Relaxed structures: V3Hf on amorphous ZrO2

The learned potential PET-MAD made the oxide and the electrode by melting and quenching. DFT then relaxed the atoms toward forces of 0.1 eV/Å.

A periodic stack of oxide and electrode (Hf19O84V57Zr42), relaxed in r2SCAN:
202
Lattice="10.5 0 0 0 10.5 0 0 0 25.2022" pbc="T T T"
Zr 4.066 9.248 0.041
Zr 3.723 2.367 0.059
Zr 1.513 5.787 0.079
O 8.337 7.172 0.848
Zr 9.619 9.089 0.791
Zr 10.349 2.147 0.898
O 0.799 4.053 1.016
O 3.691 0.398 1.147
Zr 7.054 0.858 1.099
O 0.568 7.549 1.092
O 5.567 2.496 1.189
O 5.257 7.814 1.151
O 0.444 0.151 1.46
O 8.312 2.605 1.538
O 5.151 5.368 1.825
O 7.888 9.543 1.832
Zr 6.957 4.166 1.937
O 3.053 2.733 2.004
O 2.39 5.879 2.048
O 2.946 8.597 2.075
Zr 7.404 7.629 2.507
Zr 2.199 10.447 2.527
Zr 4.156 6.984 2.78
Zr 1.687 4.04 2.911
O 6.188 0.776 2.976
O 7.899 5.611 2.992
O 0.353 2.447 3.09
Zr 1.045 7.333 3.082
Zr 4.647 2.225 3.326
O 9.327 7.825 3.396
O 6.191 3.552 3.714
O 0.375 5.462 3.723
O 5.82 7.313 3.807
O 1.073 9.29 3.805
O 8.925 0.458 4.05
O 3.18 0.804 4.048
O 3.22 3.796 4.288
O 2.763 7.055 4.307
Zr 9.126 6.032 4.794
Zr 6.934 0.338 4.875
Zr 9.838 2.129 4.9
O 5.269 9.532 4.965
Zr 9.881 9.398 5.052
O 5.267 1.694 5.334
O 9.01 4.052 5.301
O 7.823 8.926 5.338
O 0.169 7.387 5.499
O 7.86 1.968 5.77
O 7.138 5.944 5.796
Zr 6.814 3.784 5.872
Zr 3.899 0.04 5.994
O 0.167 0.614 6.01
O 0.816 3.277 6.021
Zr 6.066 7.86 5.974
Zr 2.791 3.61 6.26
Zr 2.174 7.068 6.318
O 4.852 4.013 6.575
O 4.267 7.065 6.633
O 2.575 9.108 6.747
O 3.048 1.704 6.974
Hf 9.963 4.146 7.417
O 2.504 5.29 7.445
V 8.169 9.158 7.376
V 9.959 7.274 7.45
V 7.837 6.171 7.638
V 9.81 0.349 7.739
V 7.793 1.492 7.679
Hf 4.97 2.311 8.042
Hf 4.922 5.583 7.999
V 6.029 10.125 8.236
V 4.068 8.356 8.267
Hf 1.288 9.124 8.423
Hf 1.735 1.804 8.663
V 7.493 3.982 8.888
V 1.177 6.261 8.863
V 6.517 8.061 9.058
V 2.622 4.299 9.318
V 9.312 2.189 9.6
V 9.129 5.814 9.739
V 9.144 8.236 9.828
V 8.184 10.396 10.037
V 0.232 4.013 10.18
V 6.747 2.1 10.263
V 6.638 6.188 10.323
V 4.051 6.701 10.296
V 0.219 0.117 10.469
V 5.46 0.319 10.546
V 5.184 4.235 10.454
V 3.794 2.479 10.704
V 4.239 8.923 10.692
V 2.706 0.308 10.818
Hf 1.474 8.025 11.077
V 1.373 2.28 11.507
V 10.255 5.935 11.806
Hf 7.889 4.007 11.91
Hf 2.534 5.009 11.982
Hf 6.583 8.711 12.109
V 9.452 1.523 12.222
Hf 9.457 9.266 12.553
V 7.073 0.976 12.662
V 8.176 6.669 12.71
V 5.404 2.885 12.758
Hf 5.378 6.132 12.824
V 4.607 0.21 12.944
V 3.406 8.333 12.939
V 1.61 10.23 12.942
V 10.402 3.497 13.095
V 2.948 2.199 13.378
V 0.515 6.879 13.516
V 9.127 5.136 14.437
V 0.919 1.58 14.461
V 7.904 2.584 14.509
V 1.475 4.393 14.512
Hf 4.086 4.44 14.634
V 6.817 10.003 14.686
V 2.75 6.892 14.808
V 8.849 7.855 14.796
V 4.81 8.752 14.799
V 6.735 4.416 14.853
V 0.885 8.877 15.036
V 5.234 1.721 15.057
V 3.014 10.485 15.104
Hf 9.186 0.34 15.15
V 6.706 6.977 15.205
V 0.437 6.365 15.945
V 2.66 2.598 16.112
Hf 10.332 3.355 16.466
V 8.558 5.837 16.588
V 4.763 6.425 16.568
V 2.445 5.204 16.855
V 5.301 3.689 16.961
Hf 1.107 0.43 17.085
Hf 6.145 9.004 17.142
V 4.225 0.781 17.22
Hf 7.228 1.558 17.265
Hf 2.851 8.403 17.266
Hf 9.467 8.451 17.482
O 5.12 5.282 18.143
O 6.639 3.206 18.365
O 5.945 0.199 18.488
O 10.436 3.345 18.573
Zr 6.917 6.416 18.588
O 8.52 5.136 18.654
O 7.553 8.469 18.722
Zr 2.051 2.8 18.817
Zr 0.118 5.701 18.78
O 2.143 5.065 18.867
O 1.159 0.82 19.124
O 0.052 7.689 19.082
O 8.177 1.482 19.314
O 3.708 1.553 19.322
O 2.852 8.332 19.358
Zr 3.819 6.265 19.497
Zr 5.285 2.844 19.857
Zr 8.706 3.379 19.903
Zr 0.993 9.429 19.911
Zr 4.149 10.112 19.872
Zr 7.47 10.219 19.991
O 5.827 6.452 20.276
O 9.447 9.686 20.274
O 3.931 4.189 20.562
O 10.164 4.871 20.769
O 5.771 9.178 20.934
O 5.57 1.134 21.025
O 6.852 3.613 21.021
O 2.572 10.094 21.362
O 3.667 6.941 21.51
O 9.382 2.594 21.672
O 0.749 8.102 21.721
Zr 5.783 7.383 22.093
O 7.965 7.404 22.089
Zr 9.404 8.797 22.16
O 7.788 10.287 22.193
O 1.779 3 22.409
Zr 3.3 4.411 22.552
Zr 10.411 4.286 22.669
O 0.009 0.13 22.767
Zr 2.472 7.928 22.784
Zr 5.692 0.177 22.854
O 8.321 4.822 22.915
O 5.2 5.44 22.923
Zr 6.568 3.817 23.046
O 1.768 5.722 23.039
Zr 1.92 0.801 23.102
O 4.569 8.859 23.148
Zr 8.933 1.352 23.203
O 4.607 3.073 23.365
O 6.963 1.873 23.605
O 3.913 0.794 23.735
Zr 8.302 6.499 24.135
O 6.372 7.246 24.08
O 9.404 8.403 24.132
O 2.154 9.463 24.13
O 9.893 2.829 24.205
O 10.206 5.663 24.318
O 3.229 7.169 24.688
O 1.754 1.782 24.901
O 3.308 4.544 24.869
O 5.976 10.265 24.955
O 6.821 4.808 25.058
Zr 5.031 6.011 25.082
O 8.927 0.543 25.191

A periodic stack of oxide and electrode (Hf19O84V57Zr42), relaxed in r2SCAN:
202
Lattice="10.5 0 0 0 10.5 0 0 0 25.2018" pbc="T T T"
O 6.037 9.885 0.095
Zr 2.426 3.41 0.338
Zr 7.361 0.993 0.363
Zr 7.202 6.047 0.53
O 3.309 1.416 0.621
Zr 9.598 3.241 0.729
Zr 9.441 8.821 0.975
O 0.825 4.583 1.125
O 3.24 6.588 1.226
O 0.499 2.082 1.542
O 0.334 7.127 1.524
Zr 2.308 8.502 1.598
O 7.884 2.712 1.697
O 8.865 5.074 1.725
O 8.629 0.165 1.862
O 0.639 9.667 1.928
O 7.976 7.718 2.002
O 5.959 1.157 2.132
O 6.105 5.152 2.119
O 3.553 3.49 2.2
O 3.701 9.862 2.391
Zr 4 1.462 2.593
Zr 4.068 5.398 2.794
Zr 0.187 5.624 2.964
Zr 0.291 0.803 3.082
Zr 7.59 4.207 3.249
Zr 7.492 0.804 3.527
O 2.505 7.984 3.558
O 2.139 1.345 3.693
O 5.136 7.139 3.735
O 9.273 1.968 3.796
O 1.986 5.323 3.751
O 6.285 9.6 3.81
Zr 7.453 7.974 3.919
O 8.796 9.668 4.118
Zr 4.333 9.015 4.239
O 6.725 2.731 4.28
O 9.526 4.432 4.325
O 10.227 7.055 4.33
O 4.339 4.558 4.605
O 7.346 5.894 4.572
O 4.462 0.945 4.697
O 0.31 0.558 5.34
Zr 1.562 7.564 5.386
Zr 9.65 2.583 5.716
Zr 2.478 4.462 5.734
O 2.908 9.398 5.701
Zr 2.466 0.941 5.818
Zr 5.306 6.112 5.773
O 7.936 1.094 5.92
O 3.24 6.6 5.918
O 8.258 7.949 5.889
Zr 5.585 2.309 6.006
Zr 9.153 5.975 6.021
O 1.174 2.815 6.089
O 5.446 8.293 6.058
Zr 9.332 9.748 6.144
O 0.751 5.677 6.331
O 3.628 2.664 6.591
O 0.393 8.624 6.629
O 5.783 4.261 6.696
O 8.601 4.072 6.769
Hf 6.983 7.98 7.589
V 4.066 8.906 7.556
O 9.735 1.889 7.808
V 3.124 6.765 7.931
Hf 7.675 1.189 8.032
Hf 4.107 4.238 8.19
Hf 7.05 5.012 8.186
V 1.081 5.525 8.306
V 4.129 1.47 8.449
Hf 1.205 2.583 8.425
Hf 0.939 8.538 8.644
V 9.386 3.885 8.691
V 5.525 10.013 9.138
V 2.715 0.195 9.193
V 8.433 9.322 9.159
V 5.139 7.014 9.25
V 9.998 0.442 9.424
V 9.527 6.33 9.439
V 6.094 2.602 9.83
V 3.609 8.439 10.374
V 2.958 5.831 10.457
V 5.457 4.722 10.56
V 7.486 6.686 10.623
V 7.38 0.583 10.677
Hf 3.053 3.032 10.694
V 0.466 4.264 10.827
V 8 4.33 10.82
V 9.231 2.382 10.877
V 6.453 8.761 10.935
V 1.04 6.848 11.064
V 1.057 1.233 11.153
Hf 4.529 0.514 11.527
V 1.964 9.466 11.544
Hf 9.636 8.809 11.569
V 5.018 6.632 11.908
V 9.572 5.747 12.339
V 6.626 2.403 12.51
V 9.169 1.018 12.696
V 4.519 3.949 12.779
V 2.029 5.233 12.834
V 6.896 5.13 12.922
V 0.697 2.792 13.059
V 6.795 10.338 13.113
V 2.886 1.886 13.21
V 4.883 8.552 13.301
Hf 7.593 7.699 13.419
V 2.543 7.811 13.376
V 8.796 3.454 13.499
V 0.959 10.409 13.488
V 0.091 7.405 14.042
V 4.417 5.956 14.293
V 9.182 9.78 14.478
V 3.487 9.977 14.499
V 4.991 1.327 14.553
V 2.911 3.921 14.739
V 0.242 4.623 14.782
V 7.677 1.47 14.926
Hf 6.169 3.784 15.112
V 8.593 5.699 15.07
V 10.233 1.56 15.221
V 2.015 1.448 15.35
V 2.18 6.282 15.475
V 6.501 6.522 15.617
Hf 6.534 9.608 15.819
Hf 1.052 9.234 16.045
V 8.831 8.072 16.196
Hf 4.17 7.932 16.347
V 3.563 2.599 16.584
V 0.078 6.466 16.626
Hf 8.825 3.354 16.838
V 3.64 0.127 16.949
V 8.972 0.278 16.945
V 1.403 4.072 17
Hf 4.394 5.101 17.143
Hf 5.943 1.911 17.427
O 7.909 9.267 17.688
Hf 0.944 1.396 18.047
O 0.647 5.448 18.187
O 3.876 9.003 18.169
Hf 7.586 6.224 18.264
O 8.648 4.404 18.676
Zr 9.997 8.577 18.753
Zr 2.377 6.702 18.869
Zr 6.015 9.501 18.872
O 9.918 0.155 19.116
O 3.888 5.149 19.283
O 5.474 2.477 19.4
Zr 3.501 3.008 19.363
O 6.436 7.625 19.392
O 9.076 6.883 19.686
O 1.306 8.362 19.675
Zr 10.421 4.406 19.823
Zr 2.794 9.801 19.82
O 6.523 5.183 19.884
O 7.15 0.369 20.012
O 2.113 1.403 19.992
Zr 7.268 3.31 19.993
O 3.724 7.606 20.285
O 4.684 10.324 20.315
O 1.412 5.718 20.484
O 8.968 2.37 20.7
Zr 5.27 6.521 20.77
Zr 9.035 0.265 21.025
O 3.248 3.42 21.511
O 8.866 4.729 21.456
O 9.715 8.797 21.593
Zr 5.777 0.709 21.739
O 0.751 3.598 21.707
Zr 8.858 6.771 21.671
O 6.425 2.742 21.891
O 2.06 10.066 21.898
Zr 1.999 1.712 22.14
O 6.973 7.307 22.145
Zr 2.293 5.121 22.15
O 10.393 1.133 22.313
O 4.519 5.55 22.538
O 7.533 10.453 22.471
Zr 9.534 3.029 22.683
O 0.122 6.569 22.728
Zr 1.045 8.521 22.694
O 3.935 1.275 22.838
O 2.657 7.288 22.782
O 5.215 9.537 22.925
Zr 5.511 3.636 23.55
Zr 6.927 8.795 23.72
O 1.566 2.555 23.97
O 9.774 4.439 24.209
O 2.02 5.347 24.213
O 5.835 1.817 24.43
O 8.787 2.078 24.447
O 6.981 4.596 24.388
Zr 3.803 6.721 24.394
Zr 4.308 0.11 24.554
O 0.587 8.418 24.637
O 8.68 7.107 24.743
O 8.463 9.757 24.723
Zr 0.176 6.148 24.82
O 5.798 7.165 24.774
O 4.144 4.304 24.864
O 3.331 8.796 24.985

A periodic stack of oxide and electrode (Hf19O84V57Zr42), relaxed in r2SCAN:
202
Lattice="10.5 0 0 0 10.5 0 0 0 25.1229" pbc="T T T"
Zr 4.119 0.453 0.129
O 8.981 7.939 0.111
Zr 7.268 1.797 0.194
O 9.088 2.827 0.24
Zr 3.521 3.754 0.207
O 5.28 5.038 0.244
O 1.155 8.146 0.22
O 0.38 0.496 0.765
O 7.963 5.297 0.843
O 8.198 10.487 0.941
O 3.039 5.349 1.414
O 10.35 5.722 1.461
O 0.846 3.235 1.6
O 6.661 7.795 1.552
O 3.751 8.105 1.641
O 5.556 0.325 1.664
Zr 4.841 6.494 1.742
O 2.944 10.397 1.695
O 7.037 2.747 1.952
O 3.645 2.716 2.095
Zr 9.052 3.748 2.128
Zr 8.575 6.936 2.066
Zr 1.616 8.743 2.115
Zr 1.837 1.575 2.297
O 9.966 8.536 2.401
Zr 1.474 5.044 2.725
Zr 9.392 10.44 2.751
Zr 4.699 9.402 3.044
O 1.584 7.035 3.123
O 9.576 1.949 3.19
Zr 5.368 2.163 3.206
O 8.091 5.124 3.227
O 0.945 10.437 3.312
O 5.134 6.857 3.613
O 10.402 4.243 3.876
O 4.245 0.683 4.068
O 3.053 8.962 4.169
O 6.294 9.253 4.244
O 1.853 2.225 4.31
O 8.452 7.327 4.253
O 2.645 5.082 4.35
O 6.894 1.847 4.53
O 4.907 3.526 4.67
O 8.902 10.118 4.679
Zr 10.42 2.38 5.093
Zr 9.084 5.438 5.086
Zr 2.486 7.094 5.077
Zr 6.454 7.43 5.339
Zr 2.448 0.118 5.518
O 0.418 6.445 5.47
Zr 7.027 0.076 5.653
Zr 9.706 8.244 5.778
O 8.706 3.336 5.925
Zr 3.116 3.78 5.852
O 7.097 5.513 5.913
Zr 6.53 3.428 6.001
O 1.324 8.811 5.974
O 4.449 7.357 6.154
O 0.572 0.894 6.368
O 0.83 3.672 6.549
O 3.191 1.821 6.583
O 6.082 1.617 6.965
O 4.808 4.309 7.28
V 0.884 5.731 7.285
O 8.243 10.446 7.277
V 8.14 6.322 7.618
Hf 3.683 6.154 7.71
Hf 4.889 8.88 7.691
V 1.645 8.174 7.816
Hf 9.269 3.856 7.971
V 7.619 8.638 8.032
V 4.339 1.155 8.057
Hf 1.534 2.154 8.083
Hf 10.114 10.347 8.188
Hf 7.213 1.204 8.72
Hf 6.251 4.711 8.937
V 9.861 7.497 8.872
V 2.723 10.085 9.075
Hf 3.521 3.935 9.505
V 1.468 6.102 9.733
V 3.535 7.825 9.739
V 9.517 1.888 9.977
V 5.41 10.194 10.191
V 6.023 7.738 10.34
V 0.968 8.754 10.279
V 7.971 6.455 10.409
V 9.732 4.99 10.542
V 0.653 0.817 10.638
V 3.146 1.387 10.561
V 1.106 3.29 10.614
V 5.555 2.279 10.69
V 7.742 3.416 10.743
Hf 8.655 9.45 10.859
V 4.093 6.005 11.343
V 10.122 7.177 11.734
V 3.854 9.011 11.713
V 5.999 5.05 11.766
V 1.964 4.883 12.045
V 2.106 7.236 12.028
V 7.289 0.955 12.073
V 3.851 3.243 12.204
V 1.895 10.071 12.404
Hf 9.56 2.788 12.606
V 4.534 0.861 12.68
V 6.223 9.326 12.707
V 1.825 2.026 12.892
V 8.037 5.059 12.891
V 7.861 7.311 13.058
V 10.27 0.278 13.222
V 5.308 7.202 13.342
V 6.48 2.837 13.406
Hf 0.08 5.33 13.754
V 4.65 4.391 14.121
Hf 0.336 8.328 14.279
V 8.254 9.42 14.318
Hf 2.833 6.384 14.44
V 6.103 0.529 14.709
V 8.381 1.405 14.747
Hf 3.811 9.357 14.668
V 4.059 2.056 14.919
V 2.182 3.664 14.91
V 6.44 5.563 14.865
V 1.865 0.693 14.98
V 0.164 2.397 15.117
V 8.651 3.997 15.195
V 8.679 6.385 15.513
V 10.215 10.362 15.985
Hf 6.303 8.414 16.215
V 4.46 6.688 16.337
V 3.909 4.377 16.538
V 0.687 5.527 16.484
Hf 6.56 2.775 16.594
V 9.047 8.336 16.771
V 4.866 0.644 16.946
Hf 1.849 8.42 16.895
V 7.603 0.037 17.031
V 9.442 1.751 17.11
Hf 2.156 2.195 17.385
V 9.916 4.117 17.415
Hf 6.724 5.73 17.585
O 1.343 6.681 17.963
O 5.953 9.653 18.154
O 0.371 2.632 18.42
O 3.291 3.866 18.425
O 3.703 1.048 18.571
O 6.538 3.778 18.553
O 9.609 8.118 18.663
O 1.835 9.437 18.669
Zr 3.125 6.019 18.865
Zr 3.914 9.331 18.864
Zr 10.343 10.061 18.916
Zr 4.751 2.704 19.27
O 9.265 4.475 19.373
Zr 10.402 6.301 19.442
Zr 7.587 8.381 19.4
O 6.69 6.224 19.59
O 4.333 7.522 19.716
O 0.716 0.919 20.38
Zr 10.476 2.886 20.407
Zr 7.474 4.324 20.416
O 8.661 10.022 20.396
O 1.045 4.644 20.549
O 1.409 7.338 20.485
O 8.896 6.985 20.706
O 3.745 5.284 20.883
O 5.859 3.315 20.974
O 3.499 2.357 21.091
O 3.372 9.752 21.05
O 8.616 2.568 21.168
Zr 5.271 6.594 21.264
O 6.475 8.409 21.35
O 6.117 0.732 21.431
Zr 2.249 0.885 21.713
Zr 8.142 0.611 21.995
O 6.966 5.523 22.065
Zr 2.329 4.422 22.202
Zr 2.018 8.053 22.153
O 1.109 2.632 22.379
Zr 5.078 9.587 22.397
O 4.089 7.731 22.476
Zr 8.489 7.303 22.604
Zr 5.267 2.327 22.689
O 0.018 7.811 23.046
O 1.455 9.927 23.036
O 3.946 0.738 23.134
O 1.968 6.23 23.09
O 8.43 9.309 23.203
O 3.963 3.846 23.289
O 9.703 0.982 23.469
O 6.984 3.16 23.635
O 9.209 5.625 23.59
O 6.705 0.463 23.796
O 6.807 7.199 23.902
Zr 7.042 5.128 24.28
Zr 10.273 9.565 24.349
O 1.403 4.26 24.37
Zr 0.39 6.256 24.544
O 5.024 9.25 24.467
Zr 0.431 2.33 24.577
O 5.096 2.23 24.985
Zr 7.082 8.973 25.017
O 2.443 1.874 25.075

A periodic stack of oxide and electrode (Hf19O84V57Zr42), relaxed in r2SCAN:
202
Lattice="10.5 0 0 0 10.5 0 0 0 25.4799" pbc="T T T"
O 6.174 3.944 0.004
Zr 7.712 5.376 0.106
Zr 7.276 8.829 0.072
O 8.158 0.139 0.326
Zr 6.783 1.9 0.295
O 8.656 3.137 0.284
Zr 3.924 9.69 0.399
Zr 4.138 6.14 0.473
O 0.003 1.501 1.145
O 8.389 7.446 1.182
O 0.467 4.054 1.35
O 3.538 7.851 1.485
O 10.456 9.351 1.486
O 5.111 1.595 1.566
O 2.688 0.063 1.666
O 5.727 9.246 1.808
O 3.251 4.592 1.874
O 0.508 6.816 1.857
O 8.024 4.777 2.098
O 5.457 6.226 2.189
O 7.547 1.866 2.331
Zr 9.277 3.006 2.325
Zr 0.97 0.332 2.648
Zr 3.96 2.732 2.728
Zr 1.384 5.227 2.722
Zr 9.462 8.001 2.91
Zr 6.504 0.27 3.141
Zr 4.673 7.801 3.201
O 2.125 2.122 3.312
O 8.186 9.646 3.409
Zr 6.731 5.328 3.54
O 10.096 1.607 3.725
O 5.253 3.865 3.839
O 10.325 4.237 3.759
O 8.022 6.886 4.072
O 0.153 9.43 4.089
O 4.917 1.342 4.189
O 3.016 7.181 4.232
O 0.13 6.815 4.38
O 5.548 9.185 4.456
O 2.306 4.542 4.659
O 7.693 4.045 4.866
O 5.475 6.53 4.871
O 7.361 1.093 4.989
Zr 1.039 2.836 4.991
O 2.511 9.962 4.982
Zr 9.143 0.124 5.188
Zr 9.3 5.514 5.328
Zr 1.479 8.204 5.285
Zr 6.146 2.758 5.418
Zr 3.717 5.657 5.752
Zr 4.354 10.42 5.774
Zr 6.802 7.89 6.037
O 0.193 1.254 6.096
O 8.541 9.013 6.264
O 10.312 3.96 6.356
O 4.793 3.996 6.536
O 7.809 6.178 6.584
O 5.237 1.493 6.813
V 1.683 0.219 6.872
O 2.158 6.784 6.86
O 5.752 9.43 7.062
Hf 3.342 2.262 7.601
Hf 0.769 5.387 7.681
Hf 10.239 2.395 7.882
V 9.483 9.269 8.037
V 1.38 8.354 8.112
Hf 6.243 0.592 8.484
Hf 5.16 4.53 8.574
Hf 7.753 5.997 8.609
V 3.376 6.627 8.567
V 5.284 8.255 8.601
V 3.391 10.013 8.806
V 1.508 0.695 9.264
V 1.992 3.756 9.546
V 9.995 7.166 9.473
V 8.911 0.725 9.691
V 7.592 3.006 9.659
V 9.783 4.336 10.004
V 2.707 8.117 10.207
V 1.407 5.947 10.297
Hf 7.611 8.748 10.3
Hf 4.319 2.216 10.517
V 5.377 7.075 10.735
V 0.233 1.881 10.771
V 3.744 5.257 10.794
V 4.818 9.802 10.765
Hf 0.167 9.299 10.933
V 6.586 4.708 10.985
V 8.76 6.124 11.319
V 6.781 1.065 11.353
V 2.374 0.305 11.738
V 8.6 2.816 12.014
V 8.742 0.122 12.372
Hf 0.771 3.884 12.447
Hf 0.737 6.759 12.712
Hf 3.408 8.372 12.842
V 6.226 6.312 12.91
V 8.77 7.978 12.941
V 4.573 0.704 13.119
V 2.982 2.349 13.059
Hf 5.932 3.166 13.211
Hf 6.305 9.158 13.182
V 0.214 1.148 13.383
Hf 3.45 5.237 13.501
V 8.611 5.266 13.651
V 0.674 9.223 13.834
V 7.499 1.147 14.201
V 9.286 3.062 14.544
V 2.267 0.56 14.745
V 5.944 5.001 15.034
V 8.826 9.49 15.027
V 0.847 5.082 15.133
V 1.326 2.768 15.197
V 4.803 7.247 15.201
V 9.976 7.316 15.183
V 2.128 7.38 15.193
V 7.269 7.377 15.223
V 3.761 3.122 15.403
V 5.064 1.307 15.62
V 3.722 9.474 15.686
V 9.707 1.131 15.785
V 6.479 9.97 15.796
V 8.753 5.357 16.097
V 3.422 5.502 16.3
Hf 7.35 2.881 16.625
Hf 0.8 9.314 16.771
V 10.286 3.308 17.218
V 0.676 6.397 17.232
V 8.599 7.897 17.278
Hf 6.181 5.983 17.448
Hf 2.521 1.414 17.479
V 5.475 8.764 17.486
V 4.61 3.564 17.633
V 3.292 7.633 17.672
V 2.293 4.143 17.849
Zr 7.523 0.13 18.299
V 9.074 5.529 18.401
O 7.02 2.082 18.627
O 1.02 2.564 18.604
O 0.766 9.919 18.729
O 5.138 7.174 18.833
O 8.568 9.031 19.117
O 7.327 5.705 19.256
O 5.911 9.588 19.311
O 2.959 0.831 19.435
O 0.17 5.976 19.405
O 5.02 4.128 19.537
Zr 10.392 8.023 19.555
Zr 7.127 3.752 19.736
O 2.877 7.885 19.687
O 2.446 4.488 19.834
Zr 7.081 7.664 19.839
Zr 3.904 6.074 20.125
Zr 3.921 9.641 20.127
Zr 0.36 3.892 20.195
Zr 3.632 2.706 20.341
Zr 0.852 0.566 20.391
O 9.755 1.845 20.62
O 8.831 4.259 20.999
O 10.24 9.504 21.159
O 5.732 6.435 21.254
O 1.785 2.26 21.372
O 8.688 7.307 21.477
O 2.223 9.94 21.532
O 4.401 1.159 21.581
O 6.622 3.053 21.604
O 7.352 0.145 21.753
O 0.691 4.983 21.999
O 4.707 9.005 22.026
O 3.328 6.819 22.106
Zr 8.48 2.105 22.224
O 3.807 3.835 22.164
Zr 8.711 9.281 22.461
Zr 9.249 5.522 22.557
Zr 5.594 0.267 22.992
Zr 5.43 7.179 23.096
Zr 2.525 8.686 23.062
Zr 2.283 5.434 23.231
O 9.407 0.518 23.305
Zr 2.761 1.909 23.256
O 9.569 3.383 23.331
Zr 5.631 3.751 23.323
O 1.007 7.2 23.261
O 7.299 5.256 23.419
O 6.854 8.706 23.469
O 7.005 1.902 23.746
O 3.419 10.474 23.939
O 4.45 5.432 24.005
O 4.598 2.184 24.1
O 2.003 3.637 24.187
O 1.072 1.36 24.329
O 9.268 8.628 24.437
O 4.017 8.02 24.47
O 9.614 5.735 24.687
O 1.394 9.131 24.819
Zr 0.191 3.103 25.016
O 5.743 10.397 25.057
O 2.151 6.136 25.238
O 6.22 6.874 25.242
Zr 10.231 10.463 25.15
Zr 0.383 7.357 25.326
